Relaxed structures: amorphous SiO2/HfO2 with an oxide layer of 50% Ho and 50% In

Each slab has the added oxide between SiO2 below and HfO2 above. Learned potentials melted, quenched and relaxed it. DFT then relaxed only its middle, for up to 12 steps.

A slab (Hf24Ho4In4O108Si24), relaxed in r2SCAN:
164
Lattice="10.5 0 0 0 10.5 0 0 0 29" pbc="T T F"
O 7.074 5.351 5.194
O 8.519 3.264 5.265
O 4.987 6.878 5.354
O 9.658 9.838 5.385
O 0.181 1.954 5.533
O 0.359 4.674 5.545
O 5.812 2.971 5.632
O 2.232 6.563 5.624
O 10.15 7.222 5.556
O 7.643 7.976 5.634
O 3.707 4.437 5.668
Si 6.57 6.749 5.844
Si 7.146 3.866 5.862
Si 9.993 3.36 5.956
Si 3.713 6.039 6.016
Si 0.732 6.16 6.125
Si 9.18 8.419 6.061
Si 0.029 0.477 6.185
O 3.584 1.677 6.277
Si 4.358 3.107 6.366
O 1.559 10.446 6.393
Si 2.772 0.63 7.235
O 6.54 6.491 7.433
O 7.267 3.893 7.487
O 9.779 0.637 7.629
O 9.819 3.483 7.568
O 3.912 6.239 7.62
O 9.44 8.628 7.68
O 0.684 6.24 7.755
O 3.672 9.899 7.837
O 4.418 3.445 7.936
Si 8.556 4.02 8.442
Si 5.299 6.483 8.444
O 2.139 1.494 8.463
Si 9.726 9.904 8.706
O 8.817 5.601 8.765
Si 10.204 6.396 9.097
O 5.162 7.974 9.062
Si 3.789 8.848 9.13
O 2.623 7.694 9.377
Si 4.449 4.049 9.457
O 5.566 5.266 9.485
O 8.374 10.216 9.509
O 0.581 10.122 9.575
Si 1.292 1.107 9.788
O 8.373 3.224 9.835
O 0.295 2.337 10.004
O 3.152 4.936 9.97
O 9.623 7.686 10.008
O 0.783 5.847 10.181
Si 2.337 6.318 10.279
O 4.773 2.775 10.384
O 3.926 9.773 10.434
Si 9.49 2.645 10.884
Si 8.007 0.104 11.033
O 6.538 0.752 11.057
O 2.123 0.993 11.152
O 9.021 1.257 11.571
Si 5.574 1.984 11.599
Si 9.303 7.9 11.613
Si 3.32 0.058 11.707
O 2.559 6.892 11.793
O 8.353 9.225 11.839
O 9.746 3.76 12.013
O 4.41 1.062 12.357
O 6.403 3.117 12.35
O 0.254 8.25 12.371
O 8.678 6.707 12.492
Si 1.862 8.015 12.738
O 2.68 9.43 12.708
Ho 7.832 4.565 12.974
In 0.329 3.386 13.823
O 2.33 3.906 13.851
O 1.689 7.443 14.229
O 8.639 2.91 14.324
O 0.494 1.388 14.376
Ho 9.929 7.492 14.629
O 9.867 5.157 14.661
O 4.627 2.715 14.917
O 7.066 5.228 15.028
O 6.916 0.439 15.067
Si 3.316 3.625 15.069
Ho 8.956 0.885 15.502
O 10.086 9.477 15.567
In 1.896 0.902 15.705
Hf 8.605 4.141 15.886
O 3.732 5.026 15.912
O 3.748 0.148 16.041
Hf 5.545 1.281 16.065
In 5.763 6.496 16.077
In 2.319 6.691 16.131
O 2.482 2.935 16.347
O 4.095 7.762 16.3
O 0.334 7.05 16.496
O 10.085 2.76 16.62
O 7.322 7.747 16.619
O 7.28 2.626 16.651
O 5.614 10.304 17.603
O 1.702 10.449 17.637
Ho 0.115 8.864 17.666
Hf 3.764 9.353 17.78
O 8.69 10.183 17.778
Hf 3.574 3.981 17.944
O 1.738 5.127 17.877
O 5.5 5.203 17.892
O 4.979 2.585 17.959
O 8.765 4.605 17.981
Hf 6.978 8.968 18.169
Hf 0.392 3.497 18.257
O 2.291 7.832 18.334
Hf 6.768 3.396 18.418
O 5.082 8.056 18.782
O 2.268 2.705 18.906
O 7.391 7.226 19.327
O 10.33 7.243 19.277
O 10.406 1.964 19.358
Hf 1.75 0.798 19.538
Hf 1.656 6.352 19.496
Hf 8.809 0.648 19.583
O 7.544 2.122 19.556
Hf 8.861 5.934 19.551
Hf 5.533 6.327 19.589
O 3.362 10.123 19.727
O 3.625 5.216 19.768
O 0.155 4.771 19.968
O 7.032 4.805 20.019
O 7.342 9.822 20.028
O 0.157 10.005 19.953
O 1.867 0.728 21.641
O 5.372 0.725 21.641
O 8.87 0.728 21.644
O 1.867 5.979 21.643
O 5.372 5.975 21.638
O 8.873 5.976 21.638
O 1.871 3.449 21.837
O 5.371 3.447 21.831
O 8.871 3.448 21.84
O 1.87 8.7 21.84
O 5.372 8.697 21.834
O 8.87 8.699 21.835
Hf 0.121 4.564 22.126
Hf 3.621 4.563 22.122
Hf 7.121 4.562 22.121
Hf 0.119 9.814 22.127
Hf 3.621 9.812 22.123
Hf 7.121 9.814 22.125
Hf 1.87 1.976 23.227
Hf 5.37 1.977 23.224
Hf 8.87 1.976 23.23
Hf 1.869 7.227 23.228
Hf 5.371 7.225 23.224
Hf 8.87 7.226 23.224
O 0.12 0.682 23.601
O 3.62 0.68 23.595
O 7.121 0.682 23.6
O 3.621 3.122 23.649
O 0.118 5.931 23.601
O 3.622 5.929 23.596
O 7.122 5.931 23.594
O 0.121 3.124 23.654
O 7.117 3.124 23.651
O 0.117 8.374 23.652
O 3.621 8.371 23.65
O 7.119 8.373 23.651

A slab (Hf24Ho4In4O108Si24), relaxed in r2SCAN:
164
Lattice="10.5 0 0 0 10.5 0 0 0 29" pbc="T T F"
O 1.726 0.815 5.191
O 8.563 4.352 5.245
O 8.873 7.211 5.324
O 9.904 9.843 5.312
O 4.494 1.259 5.39
O 7.326 1.817 5.515
O 9.898 2.016 5.55
O 2.766 3.223 5.572
O 5.592 3.574 5.796
Si 0.227 0.651 5.853
Si 2.967 1.622 5.883
Si 8.563 2.838 5.931
Si 8.208 5.837 5.901
O 6.58 5.995 5.854
Si 5.797 2.002 6.058
O 1.761 5.754 6.077
Si 9.53 8.482 6.14
Si 2.728 4.519 6.526
Si 5.654 4.928 6.662
O 0.451 7.987 6.694
O 4.114 5.325 6.787
Si 1.43 6.865 7.228
O 8.553 8.902 7.353
O 0.432 0.506 7.469
O 2.876 1.287 7.478
O 8.455 3.114 7.544
O 8.64 5.703 7.472
O 5.712 1.647 7.629
O 4.424 9.651 7.739
O 2.188 3.916 7.941
O 2.737 7.598 7.859
O 6.353 4.644 8.108
Si 7.969 4.474 8.319
Si 5.333 0.288 8.471
Si 1.719 0.686 8.453
O 0.811 6.047 8.48
Si 3.409 8.776 8.664
O 6.681 10.021 8.771
Si 8.082 9.222 8.851
O 2.194 9.779 9.095
Si 1.786 4.943 9.162
O 1.393 1.606 9.739
O 7.89 7.866 9.744
O 9.091 10.184 9.716
O 3.082 5.601 9.814
O 4.601 0.547 9.898
O 8.413 4.45 9.852
O 4.167 8.063 9.887
O 0.896 4.266 10.3
Si 3.85 6.697 10.758
O 5.261 5.974 11.109
Si 1.462 1.266 11.322
Si 9.3 10.32 11.331
Si 8.338 4.648 11.442
Si 7.902 7.763 11.366
Si 4.487 0.519 11.517
O 0.358 0.133 11.682
O 2.971 1.009 11.826
O 8.017 6.201 11.821
O 8.34 1.019 11.932
Si 0.754 4.108 11.88
O 9.036 8.811 11.918
O 5.719 1.448 11.965
O 7.227 3.592 12.036
O 2.997 7.129 12.031
O 6.579 8.346 12.036
O 1.052 2.549 12.217
O 9.698 4.342 12.235
O 4.502 9.677 12.444
Si 7.131 1.958 12.568
O 1.738 4.894 12.861
In 5.503 5.164 12.898
Si 5.506 8.647 13.178
O 4.441 3.558 13.581
O 5.011 7.239 13.86
Ho 2.43 6.741 14.044
O 7.074 2.017 14.146
In 2.516 3.392 14.223
O 6.138 9.338 14.527
O 6.399 5.126 14.785
O 0.905 8.018 14.786
O 1.351 1.867 14.975
Ho 5.763 3.11 15.435
O 1.303 4.973 15.48
Ho 1.236 10.15 15.597
Hf 6.364 6.931 15.688
O 8.192 7.418 15.682
O 3.272 9.381 15.844
In 0 3.151 15.98
O 3.579 3.603 16.106
O 3.45 6.539 16.064
Ho 10.202 6.773 16.129
O 4.557 1.32 16.209
Hf 5.226 9.952 16.166
O 9.16 4.709 16.392
O 9.228 1.601 16.483
O 5.326 8.139 17.061
Hf 2.777 5.064 17.288
Hf 2.989 8.07 17.448
O 0.897 8.909 17.388
O 1.742 0.721 17.486
O 6.471 5.922 17.493
Hf 3.204 2.061 17.55
O 6.791 3.082 17.564
O 6.562 0.032 17.66
O 1.36 3.392 17.706
O 1.361 6.511 17.743
Hf 8.051 4.742 18.002
Hf 8.125 1.353 18.056
O 3.771 3.843 18.596
O 9.201 6.338 18.629
O 3.78 6.529 18.686
O 3.824 9.401 18.71
O 9.496 0.211 18.928
O 9.079 3.159 18.921
Hf 0.841 10.216 19.042
O 4.331 1.406 19.073
Hf 5.653 6.737 19.208
In 5.533 3.132 19.438
Hf 5.481 10.259 19.445
Hf 0.455 3.144 19.494
Hf 0.398 6.7 19.486
O 6.835 1.406 19.929
O 1.463 1.503 19.939
O 6.648 5 19.86
O 1.337 8.421 19.935
O 6.453 8.442 19.877
O 1.233 4.94 19.958
O 0.218 3.197 21.583
O 5.468 3.197 21.589
O 0.216 6.699 21.584
O 5.466 6.7 21.589
O 0.216 10.197 21.584
O 5.465 10.198 21.59
O 2.747 3.198 21.783
O 7.995 3.199 21.786
O 2.745 6.698 21.783
O 7.993 6.701 21.787
O 2.744 10.198 21.784
O 7.993 10.199 21.787
Hf 1.633 1.448 22.067
Hf 6.882 1.449 22.075
Hf 1.634 4.946 22.068
Hf 6.884 4.949 22.073
Hf 1.632 8.448 22.068
Hf 6.88 8.45 22.076
Hf 4.219 3.197 23.173
Hf 9.471 3.198 23.171
Hf 4.217 6.697 23.173
Hf 9.469 6.699 23.171
Hf 4.216 10.198 23.174
Hf 9.469 10.198 23.171
O 0.264 1.449 23.539
O 5.513 1.448 23.546
O 0.265 4.946 23.538
O 5.513 4.947 23.543
O 0.264 8.449 23.541
O 5.512 8.448 23.548
O 3.072 1.449 23.596
O 8.324 1.449 23.599
O 3.073 4.948 23.597
O 8.325 4.951 23.599
O 3.071 8.448 23.595
O 8.324 8.45 23.6

A slab (Hf24Ho4In4O108Si24), relaxed in r2SCAN:
164
Lattice="10.5 0 0 0 10.5 0 0 0 29" pbc="T T F"
O 9.453 1.031 5.243
O 0.976 9.902 5.235
O 2.692 1.472 5.255
O 9.105 8.671 5.441
O 3.424 9.337 5.428
O 3.265 4.152 5.478
O 4.354 6.725 5.501
O 8.498 3.562 5.624
Si 9.963 10.041 5.754
Si 2.359 10.477 5.85
O 0.69 3.065 5.873
O 5.934 4.643 5.913
Si 9.647 2.476 6.038
Si 2.338 2.895 6.005
O 8.193 6.123 5.968
Si 4.397 5.188 6.116
Si 4.208 8.184 6.248
Si 7.524 4.675 6.353
O 5.645 8.907 6.526
Si 8.807 7.499 6.574
O 10.143 7.243 7.438
O 9.979 10.101 7.376
O 2.252 0.192 7.482
O 9.347 2.107 7.601
O 2.799 2.696 7.562
O 3.351 7.867 7.601
O 7.481 0.161 7.728
O 3.961 5.355 7.684
O 7.769 8.031 7.681
Si 6.704 9.219 7.711
O 7.533 4.379 7.939
Si 9.003 0.622 8.158
Si 2.952 1.328 8.426
Si 3.072 6.487 8.436
O 1.5 6.109 8.57
O 4.458 0.77 8.69
Si 10.44 6.558 8.892
O 5.956 9.149 9.127
O 9.4 5.386 9.347
Si 7.887 4.643 9.478
O 8.986 0.713 9.761
Si 5.291 10.447 9.82
O 2.355 1.706 9.867
O 3.813 6.819 9.9
O 6.702 5.568 10.023
O 10.448 7.629 10.144
O 7.924 3.126 10.18
O 6.393 0.925 10.478
Si 7.899 1.572 10.635
O 4.363 9.626 10.917
Si 3.782 8.082 11.042
Si 2.599 2.615 11.232
O 1.42 3.788 11.198
O 2.206 8.322 11.203
O 4.074 3.344 11.295
In 5.059 5.293 11.271
Si 0.738 7.735 11.56
O 9.394 4.339 12.091
O 8.341 1.252 12.169
O 0.819 6.214 12.214
O 4.57 7.326 12.23
Si 0.511 4.565 12.277
O 2.333 1.567 12.421
O 6.709 4.722 12.438
O 0.273 8.671 12.806
Si 8.179 4.782 13.095
O 4.146 5.041 13.412
Si 7.62 0.69 13.519
O 6.089 1.254 13.476
Ho 1.745 0.019 13.695
Ho 5.512 3.38 13.745
O 7.371 9.571 13.741
O 0.862 4.093 13.758
O 8.75 6.097 13.864
O 3.116 8.793 13.98
Ho 5.043 9.883 14.1
Hf 3.55 6.745 14.232
O 7.725 3.764 14.34
Ho 10.422 7.259 14.54
O 3.628 0.861 14.828
O 8.468 1.204 14.788
O 1.808 6.232 15.05
O 0.437 0.566 15.359
Hf 1.186 4.276 15.693
In 7.641 8.653 15.727
Si 9.695 1.536 15.799
O 4.62 6.787 15.802
O 5.163 2.953 15.899
Si 3.826 1.954 16.005
O 2.591 2.967 15.954
O 9.976 3.131 15.956
In 8.337 4.872 15.951
O 7.219 6.625 16.103
O 9.712 8.636 16.128
O 5.8 9.733 16.053
O 10.178 5.748 16.33
O 9.258 0.953 17.277
O 4.206 1.31 17.477
Hf 5.678 6.575 17.485
O 7.117 4.484 17.634
Hf 0.319 10.019 17.627
O 1.539 1.021 17.711
O 1.719 4.895 17.69
O 1.448 8.286 17.658
O 7.037 8.441 17.816
O 6.723 1.323 18.034
Hf 0.608 6.521 17.997
Hf 5.544 3.047 18.093
Hf 5.568 10.019 18.119
O 4.575 5.012 18.23
O 4.588 8.062 18.277
O 9.386 6.477 19.026
O 9.395 9.789 19.108
Hf 8.329 1.19 19.201
O 9.207 2.989 19.235
Hf 2.711 1.254 19.273
O 4.061 2.876 19.434
Hf 2.842 4.537 19.354
Hf 8.152 4.631 19.412
Hf 8.131 8.18 19.422
In 2.887 8.462 19.357
O 4.098 10.252 19.468
O 1.792 6.457 19.736
O 6.867 6.488 19.738
O 1.605 3.023 19.842
O 6.699 3.208 19.834
O 1.472 10.03 19.791
O 6.897 9.959 19.812
O 2.74 1.264 21.458
O 7.991 1.263 21.46
O 2.74 4.757 21.456
O 7.989 4.76 21.461
O 2.739 8.262 21.454
O 7.988 8.261 21.459
O 5.462 1.258 21.648
O 0.212 1.266 21.654
O 0.21 4.761 21.652
O 5.462 4.755 21.653
O 0.211 8.262 21.654
O 5.46 8.257 21.65
Hf 1.33 3.014 21.942
Hf 6.58 3.008 21.941
Hf 1.325 6.511 21.938
Hf 6.576 6.507 21.942
Hf 1.327 10.014 21.94
Hf 6.577 10.009 21.941
Hf 3.994 1.257 23.042
Hf 9.243 1.263 23.045
Hf 3.991 4.755 23.042
Hf 9.242 4.76 23.045
Hf 3.989 8.257 23.039
Hf 9.239 8.26 23.044
O 2.699 3.012 23.418
O 7.948 3.011 23.418
O 2.695 6.512 23.409
O 7.944 6.514 23.416
O 2.696 10.009 23.413
O 7.946 10.011 23.416
O 5.141 3.004 23.467
O 10.391 3.014 23.471
O 5.136 6.505 23.465
O 10.387 6.51 23.467
O 5.138 10.008 23.463
O 10.388 10.013 23.466

A slab (Hf24Ho4In4O108Si24), relaxed in r2SCAN:
164
Lattice="10.5 0 0 0 10.5 0 0 0 29" pbc="T T F"
O 9.097 1.572 5.109
O 8.231 4.339 5.197
O 7.171 6.848 5.199
O 8.261 9.441 5.254
O 0.413 10.182 5.498
Si 9.341 0.075 5.76
O 3.192 10.084 5.85
Si 8.939 3.014 5.9
O 5.529 4.785 5.869
Si 7.1 5.345 5.879
Si 7.196 8.347 5.886
O 5.653 8.899 5.904
O 5.599 0.946 6.083
O 2.897 3.779 6.322
O 10.487 3.394 6.411
Si 4.717 10.113 6.47
Si 1.708 10.411 6.481
O 1.726 1.472 6.92
O 7.702 2.66 6.924
Si 4.393 4.19 6.927
Si 1.526 3.075 6.985
Si 6.295 1.896 7.221
O 9.164 0.213 7.377
O 7.541 5.536 7.439
O 7.702 8.119 7.416
O 5.116 2.912 7.623
O 1.435 9.415 7.738
O 4.487 10.1 8.079
O 4.138 5.215 8.16
O 6.744 0.899 8.413
Si 7.386 6.855 8.382
O 1.603 3.578 8.518
Si 8.28 0.438 8.698
O 5.848 6.997 8.881
Si 3.024 9.955 8.882
O 0.418 5.726 9.381
Si 5.016 5.699 9.419
O 9.215 1.381 9.625
O 8.454 6.719 9.563
O 7.909 9.662 9.642
Si 0.971 4.272 9.833
O 6.033 4.483 9.803
O 3.25 0.761 9.887
O 2.787 8.727 9.899
O 0.118 8.204 10.123
Si 9.95 6.719 10.21
O 10.205 3.536 10.507
O 4.145 6.036 10.73
O 5.644 0.021 10.944
Si 9.181 2.358 10.899
Si 1.546 8.361 10.87
O 2.086 4.435 11.008
Si 6.985 9.563 11.008
Si 4.365 0.973 11.136
O 7.653 2.82 11.099
Si 6.233 3.597 11.161
O 6.449 8.063 11.181
O 4.985 2.513 11.286
O 1.872 6.98 11.576
Si 2.862 5.711 11.684
O 9.634 6.301 11.733
In 7.656 6.649 11.975
O 1.293 9.501 12.028
O 7.967 10.054 12.197
O 9.779 1.738 12.308
O 6.454 4.777 12.28
O 3.485 0.539 12.459
In 9.784 10.098 13.04
O 3.242 5.564 13.22
Si 2.361 10.13 13.223
O 7.153 7.277 13.818
O 1.16 0.529 13.916
In 0.306 2.445 13.941
Ho 5.43 5.875 13.924
O 2.938 8.906 14.094
O 4.72 3.872 14.482
O 9.145 9.632 14.92
O 1.389 3.437 15.247
In 2.827 4.857 15.303
O 9.231 2.568 15.403
O 3.918 1.722 15.593
O 6.897 5.606 15.652
O 4.336 6.497 15.733
Ho 7.94 7.915 15.718
Si 4.959 2.995 15.813
O 6.534 2.553 15.921
O 1.608 6.495 15.866
Hf 2.898 8.014 16.011
Ho 8.01 0.706 16.059
O 6.624 9.514 16.179
Hf 7.976 4.121 16.268
O 2.373 9.97 16.398
Si 3.235 0.788 16.722
O 9.684 4.903 16.912
O 4.419 4.08 16.953
Ho 0.425 2.8 17.298
O 9.905 0.681 17.521
Hf 5.471 6.01 17.512
O 9.661 7.955 17.629
O 4.335 8.096 17.605
O 4.455 0.499 17.74
O 2.22 1.557 17.729
O 6.92 7.526 17.824
O 1.733 4.492 17.881
O 6.966 4.531 17.939
O 1.763 7.919 17.887
Hf 0.553 6.156 17.997
O 7.217 0.665 18.058
Hf 5.854 9.534 18.167
Hf 0.354 9.556 18.224
O 9.374 2.875 18.832
O 4.225 5.973 19.076
Hf 8.497 1.077 19.444
O 9.545 5.993 19.377
Hf 8.299 7.733 19.435
Hf 3.166 7.932 19.441
Hf 3.298 1.047 19.546
Hf 3.028 4.226 19.467
O 4.296 2.712 19.56
Hf 8.161 4.385 19.556
O 9.497 9.623 19.636
O 4.319 9.579 19.739
O 1.746 9.681 19.766
O 1.749 6.202 19.864
O 6.97 9.335 19.866
O 1.765 2.596 19.977
O 7.216 2.596 20.04
O 7.059 6.137 20.008
O 2.939 0.856 21.575
O 8.191 0.864 21.582
O 2.942 4.36 21.576
O 8.192 4.354 21.582
O 2.941 7.858 21.58
O 8.191 7.858 21.581
O 0.412 0.858 21.771
O 5.663 0.859 21.771
O 0.414 4.359 21.773
O 5.664 4.357 21.774
O 0.412 7.859 21.774
O 5.665 7.858 21.775
Hf 1.528 2.609 22.057
Hf 6.781 2.608 22.067
Hf 1.529 6.109 22.063
Hf 6.778 6.107 22.064
Hf 1.529 9.609 22.061
Hf 6.778 9.61 22.062
Hf 4.192 0.857 23.16
Hf 9.444 0.858 23.165
Hf 4.192 4.356 23.163
Hf 9.444 4.357 23.166
Hf 4.193 7.857 23.164
Hf 9.443 7.858 23.165
O 2.898 2.609 23.53
O 8.149 2.611 23.545
O 2.898 6.109 23.538
O 8.149 6.109 23.537
O 2.898 9.612 23.535
O 8.148 9.612 23.535
O 0.092 2.607 23.586
O 5.339 2.606 23.589
O 0.09 6.108 23.588
O 5.339 6.107 23.589
O 0.09 9.608 23.589
O 5.339 9.608 23.586

A slab (Hf24Ho4In4O108Si24), relaxed in r2SCAN:
164
Lattice="10.5 0 0 0 10.5 0 0 0 29" pbc="T T F"
O 8.393 4.509 5.043
O 8.244 7.063 5.032
O 7.973 9.884 5.117
O 0.347 5.81 5.254
O 7.394 2.097 5.385
O 5.726 4.216 5.517
O 3.001 4.612 5.546
Si 9.213 5.822 5.569
O 9.852 1.128 5.721
Si 7.237 3.66 5.821
Si 8.248 0.815 5.893
Si 8.273 8.459 5.874
O 0.649 3.451 5.964
Si 1.443 4.853 6.057
O 4.195 2.248 6.154
Si 4.308 3.884 6.241
O 9.821 8.393 6.311
Si 0.405 1.994 6.601
O 1.873 1.411 6.852
O 1.326 9.439 7.121
Si 3.43 1.327 7.241
O 9.158 5.789 7.196
O 7.431 8.527 7.289
O 3.8 10.243 7.346
O 7.784 0.582 7.447
O 7.485 3.846 7.434
O 1.698 5.361 7.588
Si 0.031 8.687 7.713
O 4.382 4.26 7.845
O 3.086 7.684 7.908
O 10.147 2.132 7.996
Si 2.68 9.255 7.968
Si 8.338 4.94 8.292
Si 7.905 9.722 8.328
Si 1.965 6.646 8.527
O 0.535 7.417 8.584
O 3.798 1.893 8.713
O 9.495 9.501 8.658
O 7.38 5.967 9.136
Si 4.35 3.338 9.188
O 9.174 4.08 9.365
Si 9.755 2.561 9.5
O 6.852 9.777 9.475
O 2.697 9.596 9.589
O 5.788 3.265 9.96
O 2.288 6.306 10.049
O 0.658 2.698 10.316
O 3.344 3.907 10.31
O 8.777 1.635 10.418
Si 7.48 6.343 10.712
O 9.067 6.364 11.013
Si 6.598 9.389 11.002
Si 3.395 9.592 11.073
O 6.882 7.783 11.161
O 5.018 9.642 11.182
Si 6.173 3.637 11.5
O 6.736 5.165 11.575
Si 2.315 6.739 11.6
O 3.001 8.171 11.815
Si 0.592 2.965 11.898
Si 3.337 4.011 11.926
O 7.577 10.36 11.85
O 2.851 0.287 11.984
Si 8.328 1.362 12.073
O 7.179 2.583 12.176
O 10.342 4.359 12.209
O 0.821 6.832 12.248
O 3.138 5.564 12.34
Si 9.963 5.909 12.264
O 4.812 3.522 12.434
O 2.102 3.111 12.489
O 10.094 1.832 12.551
O 9.195 6.307 13.612
O 0.385 9.846 13.741
O 8.23 1.127 13.817
In 2.417 10.402 13.903
In 10.084 8.071 14.395
Hf 10.101 1.087 14.636
O 1.6 1.587 14.837
Ho 6.419 1.995 14.918
O 7.251 4.04 15.093
In 7.468 6.127 15.065
O 8.141 8.145 15.126
O 2.474 5.147 15.361
O 3.238 9.362 15.441
O 10.093 2.828 15.787
O 5.514 6.511 15.787
In 1.639 3.46 15.851
O 0.823 7.58 15.908
O 6.232 10.316 15.88
O 4.518 1.893 16.035
Ho 3.036 7.071 16.138
O 9.676 10.349 16.12
O 9.196 5.621 16.415
Hf 7.867 9.469 16.6
Hf 8.536 3.68 16.762
Hf 4.369 10.486 16.827
O 7.172 2.191 16.929
Hf 0.049 6.47 17.635
Ho 0.864 9.633 17.554
O 2.54 0.626 17.688
O 4.403 8.321 17.661
Ho 5.233 3.204 17.833
Hf 5.64 6.534 17.8
O 7.154 7.935 17.794
O 6.886 4.907 17.93
O 1.206 4.805 18.038
O 9.721 8.328 18.001
O 3.983 5.296 18.068
O 1.923 7.737 18.057
O 5.301 0.76 18.494
O 8.269 10.291 18.471
O 8.985 3.352 18.671
O 3.562 2.85 19.094
O 9.212 6.205 19.203
Hf 6.983 0.933 19.432
Hf 8.245 8.272 19.448
Hf 3.503 7.951 19.529
O 0.686 0.017 19.637
Hf 2.546 1.133 19.647
Hf 2.475 4.502 19.569
Hf 7.997 4.619 19.715
O 6.432 2.967 19.769
O 5.299 6.846 19.814
O 3.274 9.817 19.951
O 1.369 2.826 20.204
O 2.144 6.559 20.304
O 6.843 9.647 20.457
O 7.605 7.046 20.989
O 9.777 8.326 21.021
O 9.259 4.217 21.303
O 4.14 4.664 21.441
O 6.771 1.283 21.55
Hf 0.065 10.194 21.515
O 4.157 1.285 21.6
O 9.478 1.387 21.578
O 6.668 4.73 21.559
O 4.207 8.134 21.565
O 1.386 4.757 21.783
Hf 0.716 6.753 21.766
Hf 5.648 3.011 21.936
Hf 0.316 2.955 22.043
Hf 5.754 6.544 21.966
O 1.458 1.098 22.108
O 1.479 8.702 22.313
Hf 5.554 10.224 22.279
Hf 8.329 7.966 22.638
O 6.353 8.493 22.768
Hf 8.24 4.658 22.962
O 9.633 6.39 22.974
Hf 8.108 1.345 23.114
Hf 2.934 4.76 23.086
O 9.068 9.866 23.077
Hf 3.033 1.481 23.247
Hf 3.174 8.107 23.223
O 7.001 3.097 23.444
O 4.281 3.081 23.477
O 7.202 6.332 23.464
O 4.359 6.372 23.485
O 1.904 6.516 23.527
O 9.477 3.014 23.596
O 1.803 3.09 23.648
O 3.735 10.062 23.671
O 6.492 0.401 23.854

A slab (Hf24Ho4In4O108Si24), relaxed in r2SCAN:
164
Lattice="10.5 0 0 0 10.5 0 0 0 29" pbc="T T F"
O 4.413 2.258 5.167
O 3.94 5.146 5.217
O 2.058 3.404 5.356
O 4.41 7.723 5.471
O 2.868 0.084 5.628
O 1.858 6.798 5.627
O 5.436 10.142 5.559
Si 3.628 3.621 5.701
O 9.622 7.086 5.675
O 7.02 7.79 5.833
Si 4.308 0.776 5.916
O 0.536 1.276 5.865
Si 3.434 6.524 5.953
O 0.703 9.109 6.046
Si 5.616 8.594 6.122
O 10.113 3.799 6.197
Si 0.883 2.815 6.285
O 7.891 5.193 6.306
Si 0.564 7.515 6.303
Si 8.194 6.815 6.427
Si 1.424 10.497 6.364
O 8.135 2.381 7.018
Si 8.693 3.921 6.97
O 3.928 3.719 7.29
O 4.317 1.161 7.508
O 3.536 6.479 7.563
O 5.439 8.671 7.739
O 1.507 2.741 7.801
O 0.491 7.145 7.899
O 1.609 0.13 7.986
O 6.822 0.281 8.036
O 8.406 7.182 8.007
Si 4.563 2.6 8.245
Si 7.302 1.797 8.302
O 6.127 2.892 8.342
O 8.848 4.271 8.531
Si 1.221 1.483 8.789
Si 9.74 7.282 8.946
Si 6.03 9.64 8.889
O 10.24 0.931 9.226
O 2.427 4.745 9.184
Si 3.449 6.057 9.16
O 4.984 5.592 9.614
O 9.713 8.785 9.649
O 4.053 2.684 9.715
O 7.777 1.83 9.814
O 4.866 10.29 9.817
O 7.049 8.922 9.925
Si 2.722 3.482 10.104
Si 8.829 4.717 10.083
O 9.726 6.096 10.077
O 1.691 2.194 10.204
Si 10.07 10.232 10.345
O 2.942 6.89 10.437
O 7.343 5.084 10.599
O 9.332 3.46 11.029
Si 5.899 5.706 10.961
O 0.982 9.906 11.044
Si 8.419 2.063 11.261
Si 4.613 10.379 11.425
O 9.21 0.612 11.484
O 5.995 7.222 11.541
Si 6.874 8.598 11.518
O 2.989 3.931 11.596
O 3.412 9.387 11.826
O 4.231 1.358 11.921
O 5.95 9.796 12.148
O 5.231 4.963 12.272
Si 1.908 9.68 12.338
O 7.325 2.311 12.418
O 8.179 8.496 12.414
Ho 2.913 6.22 12.513
In 5.375 2.909 12.624
Hf 2.201 2.588 12.959
O 1.849 0.531 13.225
O 1.53 8.307 13.154
O 1.6 4.654 13.323
O 3.776 2.651 14.138
Ho 8.578 8.813 14.449
O 0.975 2.455 14.612
O 3.585 7.104 14.572
O 8.596 6.791 14.899
Hf 1.726 8.165 15.199
In 1.073 4.458 15.285
O 0.991 6.46 15.545
O 10.462 9.259 15.482
In 2.424 1.352 15.59
Ho 5.338 7.119 15.677
O 6.687 8.966 15.664
O 3.021 9.848 15.826
O 6.818 5.222 15.927
Si 8.4 5.66 15.958
O 9.517 4.451 16.103
O 2.449 3.341 16.653
O 1.651 8.277 17.504
O 4.868 8.336 17.48
O 1.617 0.574 17.625
O 8.271 0.554 17.602
O 4.703 5.832 17.595
O 8.489 6.013 17.636
Hf 6.702 9.613 17.559
Ho 10.238 9.617 17.621
O 8.387 8.504 17.652
O 4.935 0.4 17.752
In 6.549 4.628 17.941
Hf 3.244 9.617 17.871
Hf 3.254 4.379 18.123
O 1.357 5.372 18.054
O 5.085 3.25 18.19
Hf 9.957 4.546 18.173
O 8.117 3.489 18.616
O 10.454 2.758 18.778
Hf 8.527 1.642 19.221
Hf 1.462 7.081 19.231
Hf 1.446 1.596 19.333
Hf 4.809 1.648 19.298
Hf 4.901 7.146 19.272
Hf 8.392 7.312 19.284
O 2.971 2.903 19.448
O 10.263 8.17 19.36
O 6.578 8.417 19.36
O 3.186 8.244 19.476
O 3.18 0.366 19.726
O 10.179 0.447 19.745
O 6.67 0.869 19.749
O 6.625 5.842 19.705
O 3.234 5.728 19.783
O 9.974 5.702 19.797
O 1.4 1.678 21.418
O 4.902 1.675 21.416
O 8.402 1.675 21.416
O 1.4 6.928 21.426
O 4.9 6.926 21.421
O 8.405 6.925 21.424
O 1.403 4.402 21.618
O 4.902 4.402 21.617
O 8.404 4.4 21.616
O 4.903 9.65 21.613
O 8.407 9.649 21.616
O 1.403 9.651 21.615
Hf 3.153 0.265 21.901
Hf 6.655 0.263 21.9
Hf 10.154 0.265 21.902
Hf 3.152 5.516 21.909
Hf 6.654 5.514 21.907
Hf 10.153 5.516 21.91
Hf 1.402 2.928 23.004
Hf 4.902 2.926 23.002
Hf 8.403 2.926 23.002
Hf 1.403 8.181 23.008
Hf 4.904 8.179 23.005
Hf 8.405 8.178 23.006
O 3.155 1.634 23.372
O 6.653 1.634 23.37
O 10.15 1.633 23.375
O 3.152 4.074 23.432
O 6.653 4.074 23.43
O 10.153 4.074 23.432
O 3.158 6.885 23.381
O 6.651 6.886 23.375
O 10.151 6.883 23.384
O 3.152 9.327 23.428
O 6.655 9.327 23.427
O 10.155 9.325 23.431
